Relaxed point defects in SrRh6SbAs3 (P-6m2)

Each is one defect in a periodic cell, named by the atoms that it adds and removes. Nearby atoms may have rearranged, and its site needn't be the most stable one. Unless it was free, the lattice is the bulk crystal's, which may come from another functional.

One interstitial H atom (As6HRh12Sb2Sr2), relaxed in LDA with the lattice free:
23
Lattice="-3.6339 -6.3504 -0.0023 7.2769 -0.0054 -0.0003 0 -0.0019 7.6137" pbc="T T T"
Sr 3.598 -6.316 0.028
Rh 0.003 -5.896 0.027
Rh -1.4 -3.477 0.03
Rh 1.401 -3.495 0.029
Sb 3.644 -2.219 0.029
As -1.545 -5.179 1.91
As -0.02 -2.469 1.893
Rh 2.111 -1.271 1.859
Rh 5.117 -1.269 1.911
As 1.546 -5.162 1.953
Rh 3.639 -3.914 2.089
Rh -0.026 -5.785 3.834
H 4.077 -4.234 3.834
Rh -1.399 -3.381 3.837
Rh 1.349 -3.377 3.836
Sb 3.573 -1.969 3.837
Sr -0.01 -0.188 3.837
Rh 3.639 -3.914 5.583
As 1.547 -5.163 5.717
As -1.546 -5.18 5.76
As -0.02 -2.47 5.78
Rh 2.111 -1.271 5.814
Rh 5.117 -1.269 5.762
